Relaxed point defects in In12Ga4Ir2O15 (Pnn2)

Each is one defect in a periodic cell, named by the atoms that it adds and removes. Nearby atoms may have rearranged, and its site needn't be the most stable one. Unless it was free, the lattice is the bulk crystal's, which may come from another functional.

Ir in place of one O atom (Ga16In48Ir9O59, charge -2, atomic moments summing to 0.7 μB), loosely relaxed in r2SCAN:
132
Lattice="-6.834 0 7.4884 6.834 0 7.4884 0 19.6225 0" pbc="T T T"
In 0.293 7.595 1.434
In 0.089 2.596 1.798
In 0.038 12.043 1.754
In -0.131 17.216 1.88
O -1.667 5.753 2.065
Ir 1.768 9.993 2.127
O 1.596 13.833 2.067
O 1.692 1.299 2.282
In 1.728 5.059 3.557
In -1.772 14.549 3.579
Ga 1.586 0.101 3.698
O -2.363 1.354 3.68
O -0.125 3.741 3.663
O -3.25 3.831 3.673
Ga -1.669 4.882 3.678
Ir 1.765 7.64 3.656
Ir -1.825 11.935 3.665
Ga 1.567 14.707 3.677
O 3.149 15.76 3.688
O 0.057 15.877 3.675
O 2.951 18.489 3.692
O 0.022 18.732 3.691
Ga -1.955 19.2 3.691
In -0.138 9.814 3.938
O 1.691 1.292 5.119
O -1.682 5.804 5.27
O 1.591 13.848 5.315
In -3.315 2.396 5.386
In 3.54 2.429 5.369
In -3.596 17.031 5.439
O -1.923 18.402 5.43
O 4.934 18.398 5.419
In 0.109 2.655 5.548
In 3.252 17.059 5.45
In -0.143 17.182 5.484
In 3.425 7.124 5.552
In -3.398 7.286 5.609
In 3.306 12.327 5.599
In -0.159 12.377 5.642
In 0.054 7.43 5.683
O 1.559 11.095 5.71
In -3.472 12.367 5.662
O -5.065 3.996 5.801
O 1.821 3.983 5.801
O 4.991 8.585 5.775
O 5.03 15.647 5.815
O -1.82 15.661 5.806
O -1.769 8.221 6.548
O -5.693 8.356 7.034
Ga -5.26 10.175 7.224
O -3.215 10.795 7.242
O 1.219 8.434 7.349
Ga 5.03 9.719 7.272
O 6.418 10.905 7.27
In -6.686 0.088 7.36
In 0.139 0.097 7.399
Ir -1.64 2.129 7.406
Ir 5.188 2.109 7.408
In -1.719 4.814 7.387
Ga 1.797 4.916 7.399
Ga -5.097 4.95 7.401
O -6.688 5.947 7.355
O 0.214 5.923 7.362
O -3.575 6.045 7.42
O 3.325 6.039 7.425
Ga 1.529 10.241 7.407
O 3.501 10.746 7.405
O -0.382 10.974 7.416
O 3.486 13.627 7.41
O 6.601 13.642 7.45
O -0.266 13.735 7.408
Ga 5.059 14.699 7.426
Ga -1.846 14.772 7.438
In 1.622 14.895 7.428
Ir -5.206 17.535 7.425
Ir 1.624 17.549 7.42
In -3.153 19.457 7.409
In 3.665 19.469 7.411
In 5.166 4.769 7.499
O -3.359 13.654 7.462
In -5.243 14.86 7.502
Ga -1.752 9.753 7.595
O 5.183 8.418 8.575
O -5.08 3.978 8.985
O 1.798 3.986 9.002
In 0.236 7.379 9.025
O 5.023 15.658 9.025
O -1.81 15.689 9.055
In -3.235 7.47 9.219
O -1.414 8.784 9.189
O 1.556 11.042 9.156
In -3.585 12.161 9.236
In 3.356 12.249 9.161
In -0.143 12.401 9.167
In 0.094 2.645 9.274
In 3.607 7.254 9.314
In -3.291 2.387 9.441
In -3.596 17.084 9.419
In 3.236 17.069 9.408
In -0.127 17.217 9.373
O -1.914 18.427 9.427
O 4.917 18.401 9.442
In 3.535 2.38 9.452
O -1.624 5.884 9.487
O 1.61 13.827 9.512
O 1.671 1.298 9.753
In 0.04 9.877 10.938
O -0.131 3.793 11.13
O -3.235 3.875 11.109
Ga -1.672 4.936 11.076
In 1.771 5.062 11.148
Ir 1.783 7.698 11.105
In -1.791 14.583 11.15
O 3.162 15.736 11.148
Ga 1.584 0.1 11.172
O -2.327 1.38 11.164
Ir -1.739 11.982 11.175
Ga 1.582 14.685 11.158
O 0.084 15.873 11.159
O 2.935 18.472 11.176
O 0.023 18.726 11.169
Ga -1.945 19.216 11.175
In 3.239 9.928 11.259
In -3.199 9.776 11.438
O 1.655 1.293 12.598
O -1.667 5.814 12.709
O 1.622 13.846 12.807
In 0.067 2.665 13.01
In 0.005 7.361 13.005
O 1.642 11.049 13.031
In -0.123 17.169 12.968
In -0.087 12.355 13.117

Ir in place of one In atom (Ga16In47Ir9O60, charge +2), loosely relaxed in r2SCAN:
132
Lattice="-6.834 0 7.4884 6.834 0 7.4884 0 19.6225 0" pbc="T T T"
Ir 0.171 7.437 1.681
In -0.154 12.392 1.747
In 0.115 2.65 1.796
O 1.559 10.971 1.847
In -0.121 17.171 1.869
O 1.567 13.78 2.04
O 1.693 1.284 2.2
O -1.402 6.143 2.29
In -0.62 9.644 3.14
Ir 1.623 7.56 3.528
Ga 1.61 0.085 3.631
O -2.282 1.381 3.628
O -3.133 3.941 3.649
Ir -1.918 11.894 3.648
O 2.966 18.461 3.644
Ga -1.924 19.204 3.644
O -0.053 3.79 3.686
In 1.833 4.925 3.668
Ga -1.552 4.957 3.721
In -1.809 14.557 3.695
Ga 1.556 14.683 3.675
O 3.136 15.705 3.661
O 0.045 15.83 3.67
O 0.044 18.712 3.656
In 2.873 10.033 3.8
O 1.747 1.319 5.018
In 3.623 2.319 5.341
In -3.197 2.391 5.337
O -1.553 5.872 5.327
O 1.552 13.753 5.285
In -3.593 17.061 5.404
In 3.24 17.062 5.41
O -1.908 18.403 5.395
O 4.929 18.401 5.4
In -3.251 7.281 5.5
In 3.517 7.255 5.488
In -0.126 17.205 5.456
In 0.178 2.611 5.563
O 1.636 10.955 5.604
In -0.138 12.211 5.567
In -3.513 12.285 5.699
In 3.316 12.38 5.663
O 1.852 4.042 5.798
In 0.194 7.457 5.795
O 5.169 8.585 5.845
O -5.224 10.983 5.781
O -1.827 15.622 5.775
O 5.015 15.636 5.767
O -5.035 4.083 5.853
O -1.641 8.509 6.11
In 5.151 4.755 7.272
Ga 5.05 9.767 7.288
Ir -1.592 2.121 7.4
Ir 5.239 2.121 7.404
In -1.661 4.774 7.389
Ga 1.854 4.937 7.425
O 0.249 5.941 7.423
O -3.512 6.14 7.424
O 3.375 6.106 7.441
O 1.26 8.418 7.428
Ga 1.58 10.226 7.413
O 3.524 10.786 7.39
O -0.344 10.901 7.406
O -3.377 13.608 7.425
O -0.297 13.613 7.389
O 3.451 13.667 7.411
O 6.545 13.662 7.408
Ga -1.818 14.73 7.404
Ga 5.013 14.773 7.405
In -5.265 14.875 7.378
In 1.524 14.871 7.396
Ir -5.2 17.516 7.4
Ir 1.63 17.511 7.406
In -3.127 19.436 7.378
In 3.7 19.436 7.421
In -6.676 0.066 7.47
In 0.162 0.062 7.471
Ga -5.054 5.013 7.459
O -6.71 6.011 7.473
Ga -1.761 9.726 7.504
O -3.33 10.703 7.538
O 6.465 10.935 7.477
Ga -5.299 10.237 7.55
O -5.748 8.423 7.668
O 5.127 8.499 8.658
O -5.017 4.04 9.039
O 1.849 4.009 9.026
O -1.633 8.559 8.976
O -1.816 15.609 9.041
O 5.02 15.631 9.049
In 0.206 7.341 9.097
In 3.299 12.356 9.15
O 1.611 11.02 9.162
In -3.527 12.323 9.209
In -0.143 12.291 9.208
In 0.144 2.635 9.278
In -3.236 7.198 9.311
In 3.535 7.293 9.341
In -3.259 2.342 9.416
In 3.575 2.401 9.43
In -3.582 17.05 9.387
In 3.246 17.05 9.39
In -0.118 17.161 9.362
O -1.886 18.382 9.394
O 4.938 18.403 9.382
O 1.543 13.785 9.526
O -1.604 5.81 9.556
O 1.721 1.27 9.674
Ga 1.62 0.098 11.123
O -2.294 1.345 11.115
O -3.163 3.833 11.14
Ga -1.586 4.859 11.149
In -0.397 9.653 11.135
O 3.133 15.708 11.15
O 2.974 18.471 11.135
Ga -1.916 19.182 11.136
O -0.055 3.751 11.167
In 1.796 5.048 11.199
Ir 1.707 7.701 11.205
In 2.861 10.055 11.159
Ir -1.863 11.871 11.179
In -1.802 14.551 11.16
Ga 1.556 14.673 11.159
O 0.046 15.827 11.16
O 0.059 18.714 11.154
O 1.776 1.358 12.489
O -1.64 5.833 12.734
O 1.572 13.752 12.774
In -0.123 17.205 12.944
In 0.192 2.615 13.058
In -0.119 12.272 13.118
In 0.147 7.367 13.263

Ir in place of one In atom (Ga16In47Ir9O60, charge +1, atomic moments summing to 0.9 μB), loosely relaxed in r2SCAN:
132
Lattice="-6.834 0 7.4884 6.834 0 7.4884 0 19.6225 0" pbc="T T T"
Ir 0.137 7.415 1.691
In -0.137 12.374 1.735
In 0.093 2.644 1.802
O 1.578 11 1.808
In -0.125 17.171 1.87
O 1.577 13.792 2.036
O 1.676 1.277 2.204
O -1.431 6.114 2.316
In -0.539 9.619 3.206
Ga 1.602 0.086 3.639
O -2.302 1.372 3.636
Ir 1.673 7.601 3.565
O -0.085 3.763 3.692
O -3.163 3.922 3.661
Ga -1.578 4.943 3.744
In 1.779 4.973 3.651
Ir -1.889 11.88 3.651
In -1.805 14.548 3.689
Ga 1.562 14.685 3.671
O 3.142 15.713 3.663
O 0.047 15.831 3.668
O 2.959 18.463 3.652
O 0.038 18.707 3.661
Ga -1.932 19.201 3.651
In 2.927 10.013 3.753
O 1.727 1.308 5.036
In -3.217 2.393 5.345
In 3.589 2.352 5.347
O 1.564 13.767 5.284
O -1.601 5.834 5.36
In -3.593 17.058 5.409
In 3.242 17.06 5.414
O -1.91 18.401 5.399
O 4.925 18.405 5.406
In -3.265 7.271 5.514
In 3.53 7.268 5.484
In -0.129 17.201 5.456
In 0.16 2.615 5.571
O 1.646 10.973 5.603
In -0.119 12.217 5.565
In 3.328 12.365 5.648
In -3.493 12.278 5.697
O 1.839 4.019 5.81
In 0.187 7.425 5.763
O 5.201 8.595 5.824
O -5.204 10.981 5.768
O -1.823 15.624 5.775
O 5.022 15.644 5.77
O -5.063 4.083 5.858
O -1.648 8.496 6.1
In 5.14 4.754 7.266
Ga 5.069 9.757 7.285
Ir -1.61 2.115 7.41
Ir 5.219 2.116 7.406
In -1.68 4.777 7.414
Ga 1.845 4.933 7.423
O 0.241 5.932 7.425
O -3.526 6.128 7.431
O 3.37 6.092 7.44
O 1.255 8.416 7.413
Ga 1.595 10.219 7.392
O 3.545 10.781 7.376
O -0.328 10.913 7.394
O -3.366 13.615 7.421
O -0.285 13.625 7.391
O 3.462 13.661 7.403
O 6.556 13.661 7.404
Ga -1.81 14.733 7.405
Ga 5.022 14.764 7.399
In -5.257 14.874 7.382
In 1.538 14.87 7.398
Ir -5.201 17.521 7.408
Ir 1.626 17.515 7.406
In -3.139 19.443 7.392
In 3.686 19.447 7.414
In -6.681 0.073 7.468
In 0.152 0.066 7.467
Ga -5.068 5.013 7.468
O -6.73 6.006 7.483
Ga -1.735 9.729 7.479
Ga -5.275 10.221 7.538
O -3.3 10.717 7.516
O 6.483 10.925 7.459
O -5.682 8.406 7.683
O 5.122 8.468 8.621
O -5.04 4.016 9.03
O 1.838 4.003 9.027
O -1.59 8.58 8.956
O -1.812 15.623 9.037
O 5.021 15.63 9.042
In 0.216 7.35 9.084
O 1.63 11.022 9.142
In 3.322 12.342 9.142
In -3.51 12.32 9.201
In -0.122 12.288 9.209
In 0.131 2.637 9.283
In -3.25 7.268 9.294
In 3.54 7.282 9.343
In -3.285 2.361 9.424
In 3.562 2.404 9.436
In 3.247 17.05 9.391
In -3.582 17.053 9.392
In -0.12 17.17 9.367
O -1.89 18.388 9.409
O 4.935 18.399 9.393
O -1.619 5.825 9.544
O 1.569 13.79 9.523
O 1.709 1.269 9.679
Ga 1.615 0.101 11.129
O -2.322 1.354 11.127
O -3.2 3.852 11.139
Ga -1.618 4.877 11.136
In -0.406 9.642 11.14
O 2.965 18.47 11.141
Ga -1.928 19.194 11.147
O -0.083 3.756 11.163
In 1.775 5.048 11.201
Ir 1.708 7.698 11.203
In 2.89 10.039 11.154
Ir -1.847 11.889 11.164
In -1.788 14.553 11.16
Ga 1.564 14.672 11.159
O 3.142 15.711 11.151
O 0.061 15.838 11.161
O 0.05 18.724 11.162
O 1.755 1.356 12.501
O -1.639 5.827 12.736
O 1.59 13.76 12.778
In -0.124 17.21 12.946
In 0.166 2.621 13.053
In -0.101 12.266 13.104
In 0.176 7.383 13.292

In in place of one O atom (Ga16In49Ir8O59, charge +1), loosely relaxed in r2SCAN:
132
Lattice="-6.834 0 7.4884 6.834 0 7.4884 0 19.6225 0" pbc="T T T"
In 0.228 7.369 1.62
In -0.138 12.387 1.735
In 0.143 2.634 1.795
In -0.122 17.226 1.881
O -1.566 5.824 2.08
O 1.544 13.866 2.055
O 1.73 1.304 2.237
In 1.192 10.378 3.332
Ga 1.614 0.113 3.661
O -2.33 1.373 3.662
O -0.057 3.77 3.675
O -3.199 3.875 3.659
Ga -1.606 4.877 3.673
In 1.791 5.047 3.67
Ir 1.886 7.713 3.667
Ir -1.883 11.944 3.653
In -1.8 14.603 3.667
Ga 1.552 14.748 3.693
O 3.147 15.747 3.671
O 0.039 15.888 3.684
O 2.976 18.495 3.666
O 0.044 18.749 3.678
Ga -1.936 19.215 3.671
In -1.32 9.168 3.803
O 1.75 1.319 5.069
O -1.6 5.815 5.269
O 1.566 13.798 5.279
In -3.263 2.391 5.367
In 3.601 2.4 5.365
In -3.601 17.074 5.423
In 3.254 17.096 5.421
O -1.915 18.408 5.409
In -3.282 7.244 5.467
In -0.134 17.229 5.477
In 0.162 2.628 5.554
In 3.518 7.149 5.619
In -0.197 12.331 5.628
In 3.326 12.319 5.6
In 0.179 7.407 5.696
O 1.564 11.082 5.663
In -3.495 12.419 5.669
O -5.017 4.013 5.793
O 1.845 4.03 5.814
O -1.842 15.64 5.801
O 5.031 15.659 5.763
O 5.123 8.613 5.885
O -1.715 8.429 6.29
Ga -5.266 10.118 7.13
In -6.671 0.092 7.418
In 0.167 0.096 7.448
Ir -1.606 2.12 7.399
Ir 5.228 2.117 7.42
In -1.649 4.767 7.354
Ga -5.016 4.932 7.396
Ga 1.828 4.932 7.431
O -6.621 5.939 7.407
O 0.234 5.949 7.384
O -3.493 6.073 7.379
O -5.648 8.378 7.353
O 1.171 8.451 7.379
Ga 5.127 9.769 7.369
Ga 1.533 10.237 7.374
O 3.581 10.784 7.38
O -0.469 10.959 7.409
O -0.285 13.697 7.392
O 3.475 13.66 7.367
O 6.55 13.686 7.427
Ga -1.85 14.764 7.437
Ga 5.011 14.797 7.398
In 1.578 14.906 7.371
Ir -5.202 17.541 7.42
Ir 1.635 17.541 7.409
In -3.139 19.466 7.398
In 3.693 19.468 7.409
In 5.186 4.756 7.474
O 3.354 6.081 7.479
O 6.644 10.913 7.478
O -3.369 13.602 7.494
In -5.237 14.91 7.464
Ga -1.843 9.749 7.573
O -3.489 10.697 7.56
O 5.238 8.488 8.696
O -5.01 4.029 9.013
O 1.814 4.006 9.028
O 5.018 15.656 9.038
In 0.175 7.373 9.057
O -1.664 8.634 9.063
O 1.584 11.067 9.084
In 3.335 12.366 9.113
O -1.811 15.652 9.062
In -0.15 12.388 9.158
In 0.109 2.64 9.29
In -3.255 7.176 9.253
In -3.658 12.225 9.331
In -3.25 2.398 9.44
In 3.559 2.381 9.445
In 3.618 7.27 9.392
In -3.581 17.098 9.406
In 3.244 17.083 9.399
In -0.11 17.205 9.365
O -1.886 18.416 9.41
O 4.933 18.413 9.419
O -1.582 5.815 9.521
O 1.593 13.813 9.51
O 1.693 1.286 9.711
Ga 1.61 0.105 11.145
O -2.267 1.392 11.146
O -3.193 3.882 11.148
Ga -1.614 4.908 11.144
In 1.781 5.047 11.145
Ir 1.707 7.704 11.134
In -0.019 9.826 11.053
In 2.864 10.122 11.094
In -1.79 14.594 11.143
Ga 1.574 14.699 11.145
O -0.085 3.777 11.158
Ir -1.75 11.933 11.168
O 3.143 15.74 11.153
O 0.073 15.856 11.156
O 2.958 18.476 11.154
O 0.052 18.718 11.158
Ga -1.913 19.223 11.151
In -2.923 9.557 11.329
O 1.713 1.308 12.557
O -1.611 5.82 12.771
O 1.607 13.82 12.797
In -0.111 17.216 12.948
O -1.89 18.422 12.898
In 0.127 2.631 13.029
O 1.632 11.038 12.988
In -0.101 12.408 13.113
In 0.109 7.337 13.168

In in place of one O atom (Ga16In49Ir8O59, charge +3), loosely relaxed in r2SCAN:
132
Lattice="-6.834 0 7.4884 6.834 0 7.4884 0 19.6225 0" pbc="T T T"
In 0.214 7.272 1.549
In -0.173 12.452 1.683
In 0.121 2.622 1.782
In -0.121 17.208 1.876
O -1.568 5.85 2.047
O 1.576 13.791 2.059
O 1.706 1.293 2.228
In -0.31 9.773 3.078
O -2.293 1.374 3.644
O -3.212 3.864 3.629
Ga -1.634 4.861 3.627
Ga 1.604 0.099 3.651
O -0.077 3.783 3.654
In 1.771 5.025 3.681
Ir 1.778 7.753 3.655
Ir -1.826 11.929 3.678
In -1.793 14.601 3.711
Ga 1.555 14.699 3.681
O 3.128 15.721 3.678
O 0.056 15.843 3.686
O 2.965 18.48 3.662
O 0.046 18.713 3.664
Ga -1.925 19.208 3.656
O 1.717 1.313 5.058
O -1.637 5.83 5.218
In 1.674 9.922 5.218
In -3.267 2.357 5.345
O 1.575 13.744 5.3
In 3.576 2.363 5.356
In -3.596 17.088 5.418
In 3.235 17.094 5.416
O -1.903 18.406 5.401
O 4.93 18.412 5.407
In 0.126 2.615 5.529
In -3.328 7.231 5.518
In 3.551 7.151 5.515
In -0.124 17.221 5.465
In 0.041 7.266 5.634
In -0.147 12.326 5.641
In 3.311 12.358 5.601
In -3.536 12.318 5.659
O -5.025 3.988 5.754
O 1.79 4.062 5.785
O -1.827 15.635 5.788
O 4.998 15.645 5.774
O -1.685 8.488 6.062
O 5.082 8.491 6.082
O 1.156 8.454 7.349
In -6.663 0.089 7.414
In 0.161 0.081 7.417
Ir -1.622 2.105 7.392
Ir 5.22 2.111 7.397
In -1.676 4.723 7.373
In 5.154 4.736 7.381
Ga -5.045 4.87 7.362
Ga 1.791 4.946 7.409
O -6.629 5.92 7.353
O -3.527 6.046 7.364
O 0.174 5.965 7.396
O 3.329 6.093 7.419
O -5.688 8.424 7.388
Ga -1.749 9.746 7.418
Ga 4.971 9.742 7.435
Ga -5.343 10.222 7.391
O -3.305 10.753 7.422
O 6.317 10.984 7.394
O -3.375 13.61 7.435
O 3.475 13.602 7.411
O -0.295 13.668 7.398
O 6.551 13.734 7.414
Ga -1.852 14.769 7.422
Ga 4.982 14.806 7.418
In -5.229 14.916 7.406
In 1.577 14.909 7.403
Ir -5.203 17.536 7.413
Ir 1.63 17.531 7.415
In -3.138 19.445 7.403
In 3.709 19.441 7.41
O 3.307 10.655 7.54
O -0.239 10.901 7.516
Ga 1.512 10.085 8.028
O -1.784 8.578 8.906
O 5.258 8.619 8.936
O -5.034 4.04 9.01
O 1.793 4.024 9.003
In 0.077 7.329 9.144
O -5.359 11.03 9.102
O -1.821 15.626 9.062
O 5.007 15.633 9.068
In -3.368 7.088 9.229
In -3.59 12.301 9.221
In -0.175 12.458 9.222
In 0.12 2.615 9.262
In 3.585 7.221 9.324
In 3.301 12.411 9.26
In -3.265 2.36 9.434
In 3.561 2.361 9.426
In -3.596 17.081 9.407
In 3.242 17.078 9.407
In -0.124 17.206 9.364
O -1.903 18.403 9.403
O 4.934 18.407 9.398
O -1.642 5.822 9.537
O 1.577 13.811 9.528
O 1.546 11.048 9.587
O 1.702 1.283 9.712
In -2.985 9.639 10.682
Ga 1.603 0.086 11.134
O -2.287 1.377 11.14
O -0.091 3.76 11.13
O -3.224 3.868 11.14
Ga -1.628 4.856 11.135
In 1.77 5.031 11.135
Ir 1.754 7.717 11.132
O 2.967 18.472 11.146
O 0.042 18.703 11.15
Ga -1.924 19.207 11.147
In 3.305 9.892 11.236
Ir -1.796 11.925 11.155
In -1.809 14.606 11.164
Ga 1.561 14.715 11.176
O 3.143 15.722 11.163
O 0.05 15.843 11.164
In 0.191 9.979 11.294
O 1.712 1.277 12.553
O -1.611 5.824 12.718
O 1.586 13.784 12.786
In 0.116 2.591 12.994
In -0.125 17.218 12.952
In 0.119 7.401 13.175
O 1.53 11.027 13.155
In -0.174 12.41 13.159

In in place of one O atom (Ga16In49Ir8O59, charge -1), loosely relaxed in r2SCAN:
132
Lattice="-6.834 0 7.4884 6.834 0 7.4884 0 19.6225 0" pbc="T T T"
In 0.189 2.618 1.832
In 0.345 7.438 1.849
In -0.198 12.433 1.781
In -0.164 17.221 1.878
O -1.506 5.841 2.13
O 1.532 13.871 2.054
O 1.765 1.265 2.256
In -1.087 9.718 2.864
Ir -2.065 12.095 3.617
Ga 1.616 0.084 3.675
O -2.349 1.376 3.701
O -0.033 3.717 3.712
O -3.169 3.874 3.695
Ga -1.563 4.862 3.692
In -1.869 14.668 3.718
Ga 1.51 14.758 3.662
O 3.117 15.745 3.685
O 0.004 15.917 3.685
O 2.967 18.461 3.682
O 0.024 18.755 3.683
Ga -1.957 19.222 3.688
In 1.882 4.955 3.833
Ir 2.166 7.513 3.838
In 1.275 10.026 4.185
O 1.767 1.265 5.094
O -1.52 5.797 5.283
O 1.486 13.826 5.259
In -3.267 2.397 5.415
In 3.625 2.352 5.435
In 3.231 17.077 5.442
O -1.933 18.423 5.422
O 4.918 18.419 5.45
In -3.169 7.246 5.472
In 3.109 12.231 5.451
In -0.226 12.275 5.537
In -3.63 17.098 5.45
In -0.154 17.248 5.49
In 0.146 2.541 5.568
In 0.288 7.378 5.719
In -3.64 12.313 5.667
O -1.862 15.691 5.819
O 5.004 15.676 5.774
O 1.823 3.891 5.896
O -4.971 3.985 5.857
In 3.719 7.177 5.863
O -1.563 8.495 6.009
Ga 4.971 9.762 6.998
O 3.383 10.76 7.156
O 3.408 13.675 7.29
In 1.504 14.891 7.344
In -6.658 0.094 7.449
Ir -1.603 2.095 7.446
In -1.567 4.74 7.369
O 0.262 5.93 7.444
O -3.401 6.03 7.395
Ga -1.778 9.699 7.401
Ga -5.381 10.243 7.441
O -3.343 10.692 7.371
O -0.351 10.91 7.353
O -3.416 13.624 7.438
O -0.333 13.668 7.386
Ga -1.872 14.742 7.418
Ga 4.928 14.805 7.406
Ir -5.222 17.539 7.442
Ir 1.614 17.534 7.424
In 3.711 19.446 7.449
In -3.148 19.464 7.444
In 0.183 0.096 7.506
Ir 5.249 2.1 7.483
Ga 1.801 4.833 7.492
Ga -4.941 4.9 7.469
O 1.143 8.436 7.468
O -5.75 8.462 7.513
Ga 1.524 10.214 7.458
O 6.274 10.944 7.483
O 6.488 13.737 7.467
In -5.279 14.9 7.457
In 5.275 4.764 7.577
O 3.348 5.824 7.58
O -6.499 5.927 7.554
O 4.621 8.071 7.639
O -1.707 8.552 8.897
O -5.318 11.196 9.043
O -1.844 15.649 9.042
O 4.955 15.69 9.036
O -4.913 3.946 9.059
O 1.773 3.942 9.116
O 1.631 11.065 9.141
In 3.244 12.481 9.08
In 0.191 7.413 9.163
In -3.53 12.264 9.213
In -0.15 12.324 9.168
In -3.198 7.016 9.297
In 3.646 7.286 9.32
In 0.069 2.619 9.378
In -3.598 17.067 9.41
In 3.192 17.083 9.426
In -0.135 17.176 9.37
O -1.903 18.398 9.432
O 4.894 18.416 9.443
In -3.221 2.399 9.496
In 3.542 2.38 9.478
O 1.502 13.865 9.502
O -1.469 5.744 9.603
O 1.669 1.256 9.743
In -2.774 9.491 11.013
In 3.011 10.033 11.022
Ir -1.783 11.955 11.136
In -1.82 14.583 11.149
Ga 1.579 0.101 11.191
O -2.259 1.353 11.191
O -0.055 3.754 11.242
In 1.81 5.048 11.17
Ir 1.808 7.683 11.189
Ga 1.518 14.686 11.174
O 3.058 15.78 11.187
O 0.025 15.872 11.167
O 2.938 18.491 11.181
O 0.031 18.702 11.188
Ga -1.93 19.189 11.18
O -3.093 3.823 11.252
Ga -1.565 4.935 11.276
In 0.136 9.909 11.481
O 1.706 1.301 12.601
O 1.481 13.843 12.832
O -1.431 5.799 12.925
O -1.321 8.897 12.871
In -0.136 17.204 12.973
In 0.141 2.65 13.104
O 1.409 11.058 13.217
In -0.276 12.44 13.207
In 0.281 7.325 13.312

In in place of one O atom (Ga16In49Ir8O59, charge -3), loosely relaxed in r2SCAN:
132
Lattice="-6.834 0 7.4884 6.834 0 7.4884 0 19.6225 0" pbc="T T T"
In 0.146 2.578 1.74
In 0.301 7.397 1.661
O -1.55 8.707 1.817
In -0.232 12.286 1.829
In -0.167 17.247 1.85
O -1.534 5.822 2.02
O 1.48 13.814 2.083
O 1.75 1.257 2.2
In 1.332 10.005 3.026
Ir 2.188 7.469 3.527
Ga 1.611 0.094 3.632
O -2.381 1.392 3.614
O -0.059 3.71 3.605
O -3.192 3.885 3.606
Ga -1.579 4.876 3.606
In 1.878 4.949 3.577
O 2.961 18.471 3.644
O 0.012 18.777 3.648
Ga -1.977 19.243 3.638
Ir -2.104 12.14 3.713
In -1.876 14.685 3.675
Ga 1.496 14.744 3.679
O 3.092 15.762 3.652
O 0.004 15.938 3.66
In -1.184 9.627 4.006
O 1.764 1.282 5.042
O -1.536 5.81 5.18
In -3.3 2.415 5.329
In 3.611 2.405 5.318
O 1.512 13.864 5.286
In -3.643 17.098 5.416
In 3.228 17.079 5.413
O -1.949 18.431 5.366
In 0.166 2.607 5.489
In -3.156 7.333 5.454
In 0.315 7.552 5.459
In -0.168 17.246 5.459
In 3.736 7.151 5.555
In -0.213 12.304 5.557
In 3.309 12.281 5.588
O -5.051 3.941 5.722
O -5.214 11.059 5.743
O 1.884 3.932 5.76
O 1.565 11.161 5.751
In -3.562 12.438 5.793
O -1.867 15.721 5.825
O 4.988 15.685 5.787
O 5.223 8.132 6.687
O -2.144 8.06 7.123
In -1.562 4.795 7.233
O -3.465 5.847 7.24
In -6.677 0.102 7.334
Ir -1.603 2.107 7.33
Ga -4.995 4.851 7.345
Ga 1.861 4.935 7.328
O 0.308 5.961 7.254
O 1.149 8.477 7.303
In 1.518 14.897 7.349
In 0.156 0.103 7.412
Ir 5.223 2.108 7.372
In 5.255 4.787 7.404
O -6.533 5.915 7.414
O 3.399 6.008 7.412
O -5.584 8.46 7.434
Ga 1.539 10.255 7.383
O 3.565 10.69 7.424
O -0.454 10.957 7.364
O -0.331 13.706 7.381
O 3.415 13.676 7.353
Ga -1.872 14.773 7.431
Ga 4.968 14.768 7.405
Ir -5.234 17.547 7.409
Ir 1.605 17.553 7.384
In -3.157 19.474 7.376
In 3.67 19.481 7.382
Ga -5.269 10.271 7.482
O 6.465 10.922 7.517
O -3.423 13.704 7.54
O 6.498 13.696 7.453
In -5.317 14.885 7.48
O -3.325 10.798 7.584
Ga 5.09 9.684 7.687
Ga -1.777 9.762 7.739
O -4.983 3.878 8.928
O 1.834 3.989 8.934
In -3.085 7.237 8.961
In 0.292 7.371 8.987
O -1.826 15.697 9.046
O 4.964 15.715 9.006
O 1.561 11.123 9.054
In 3.256 12.406 9.116
In 0.116 2.687 9.197
In -0.187 12.355 9.162
In 3.643 7.284 9.335
In -0.135 17.196 9.342
In -3.225 2.377 9.378
In 3.541 2.43 9.38
O -1.432 5.791 9.386
O -1.295 8.904 9.35
In -3.675 12.19 9.368
In -3.604 17.08 9.378
In 3.196 17.096 9.377
O -1.914 18.424 9.37
O 4.89 18.438 9.396
O 1.499 13.899 9.486
O 1.677 1.308 9.674
Ga -1.587 4.957 11.04
Ga 1.574 0.125 11.099
O -2.271 1.354 11.107
O -3.096 3.809 11.067
O -0.071 3.752 11.07
In 1.779 5.069 11.143
Ir 1.784 7.68 11.146
In -0.127 9.716 11.124
In -1.828 14.603 11.142
O 3.051 15.817 11.149
O 2.927 18.51 11.126
O 0.03 18.721 11.122
Ga -1.924 19.197 11.123
In 2.781 10.172 11.202
Ir -1.765 12.021 11.187
Ga 1.524 14.689 11.161
O 0.032 15.893 11.153
In -2.861 9.524 11.307
O 1.671 1.281 12.541
O -1.462 5.712 12.724
O 1.514 13.892 12.839
In 0.07 2.637 12.938
In -0.141 17.185 12.945
O -1.908 18.411 12.869
In -0.143 12.321 13.176
In 0.221 7.453 13.252
